Relaxed point defects in Li2Cu2SiS4 (Pnma)

Each is one defect in a periodic cell, named by the atoms that it adds and removes. Nearby atoms may have rearranged, and its site needn't be the most stable one. Unless it was free, the lattice is the bulk crystal's, which may come from another functional.

P in place of one S atom (Cu16Li16PS31Si8, charge -1), loosely relaxed in r2SCAN+rVV10:
72
Lattice="0 7.5066 -6.1543 0 7.5066 6.1543 13.0509 0 0" pbc="T T T"
Li 0.074 7.664 -5.846
Cu 2.565 8.057 -5.329
S 10.844 7.33 -4.868
S 7.41 5.603 -4.491
S 4.423 7.347 -4.376
P 1.099 9.379 -4.324
Si 11.824 5.593 -4.077
Cu 8.776 7.613 -4.08
Li 11.683 9.381 -3.789
Li 6.506 7.432 -2.998
Li 6.506 11.335 -2.998
Li 1.228 5.677 -2.365
Si 1.193 9.38 -2.174
Cu 4.252 3.862 -2.06
Cu 4.169 7.315 -2.092
Cu 4.166 11.449 -2.092
S 11.834 5.636 -1.943
S 8.713 3.604 -1.778
S 8.66 7.653 -1.773
S 8.663 11.114 -1.771
S 5.637 9.386 -1.679
S 12.193 1.875 -1.417
S 2.14 3.636 -1.367
S 12.173 9.382 -1.409
S 2.134 7.647 -1.276
S 2.126 11.12 -1.281
S 5.39 5.627 -1.169
S 5.39 13.136 -1.171
Cu 10.776 7.439 -1.051
Si 7.742 1.876 -0.985
Cu 10.851 3.825 -1.011
Si 7.678 9.384 -0.989
Cu 10.779 11.326 -1.049
Li 7.887 5.616 -0.707
Li 7.886 13.153 -0.707
Li 13.041 7.537 0.013
Li 13.04 11.222 0.02
Li 0.075 3.59 0.311
Li 5.171 9.383 0.683
Li 5.279 1.877 0.761
Cu 2.559 3.205 0.829
Si 5.36 5.651 0.972
Cu 2.276 7.605 1.024
Cu 2.276 11.163 1.02
Si 5.359 13.116 0.97
S 7.706 1.879 1.149
S 7.636 9.387 1.154
S 10.849 3.926 1.287
S 10.858 7.401 1.278
S 10.863 11.359 1.28
S 0.806 5.68 1.408
S 0.803 13.086 1.411
S 7.411 5.652 1.663
S 4.42 3.915 1.776
S 4.381 7.372 1.77
S 4.378 11.394 1.77
S 1.15 9.384 1.895
Cu 8.78 3.648 2.076
Si 11.827 5.666 2.076
Cu 8.793 7.655 2.064
Cu 8.796 11.114 2.066
Li 11.737 9.38 2.361
Li 6.53 7.529 3.073
Li 6.53 11.24 3.075
Li 1.226 5.585 3.789
Si 1.186 9.383 4.027
Cu 4.256 7.398 4.095
S 11.832 5.624 4.21
S 8.71 7.655 4.373
S 5.67 9.386 4.51
S 2.144 7.625 4.787
Cu 10.848 7.435 5.142

P in place of one S atom (Cu16Li16PS31Si8, atomic moments summing to 0.8 μB), loosely relaxed in r2SCAN+rVV10:
72
Lattice="0 7.5066 -6.1543 0 7.5066 6.1543 13.0509 0 0" pbc="T T T"
Li 0.055 7.674 -5.925
Cu 2.538 8.045 -5.308
S 10.872 7.358 -4.874
S 7.414 5.606 -4.49
S 4.426 7.353 -4.366
P 1.139 9.433 -4.315
Si 11.836 5.613 -4.083
Cu 8.791 7.596 -4.092
Li 11.642 9.419 -3.771
Li 6.523 7.431 -2.993
Li 6.522 11.331 -2.981
Li 1.221 5.681 -2.365
Cu 4.235 3.841 -2.056
Cu 4.196 7.349 -2.069
Si 1.199 9.38 -2.113
S 11.843 5.638 -1.951
Cu 4.193 11.42 -2.047
S 8.701 3.606 -1.786
S 8.661 7.644 -1.777
S 8.668 11.111 -1.774
S 5.642 9.38 -1.668
S 12.171 1.873 -1.436
S 2.109 3.618 -1.394
S 12.175 9.377 -1.413
S 2.135 7.633 -1.281
S 2.135 11.123 -1.264
S 5.363 5.617 -1.159
S 5.377 13.143 -1.163
Cu 10.771 7.428 -1.051
Cu 10.781 11.335 -1.056
Si 7.745 1.874 -0.981
Cu 10.827 3.838 -1.028
Si 7.692 9.378 -0.986
Li 7.876 5.613 -0.703
Li 7.883 13.145 -0.708
Li 13.029 7.523 0.02
Li 13.034 11.236 0.027
Li 0.046 3.602 0.246
Li 5.187 9.375 0.696
Li 5.326 1.875 0.789
Cu 2.603 3.204 0.752
Si 5.348 5.648 0.981
Cu 2.261 7.551 1.034
Si 5.365 13.121 0.975
Cu 2.259 11.208 1.069
S 7.725 1.875 1.151
S 7.655 9.382 1.157
S 10.849 3.925 1.273
S 10.862 7.39 1.272
S 10.876 11.385 1.267
S 0.817 5.639 1.406
S 0.829 13.143 1.404
S 7.397 5.641 1.668
S 4.41 3.904 1.812
S 4.37 7.368 1.782
S 4.388 11.393 1.772
S 1.145 9.37 1.87
Cu 8.783 3.652 2.074
Si 11.825 5.657 2.072
Cu 8.793 7.636 2.061
Cu 8.813 11.11 2.064
Li 11.711 9.387 2.339
Li 6.527 7.533 3.072
Li 6.535 11.233 3.076
Li 1.229 5.58 3.794
Si 1.154 9.361 3.994
Cu 4.258 7.427 4.115
S 11.841 5.625 4.206
S 8.7 7.649 4.37
S 5.664 9.385 4.523
S 2.133 7.63 4.789
Cu 10.832 7.434 5.127
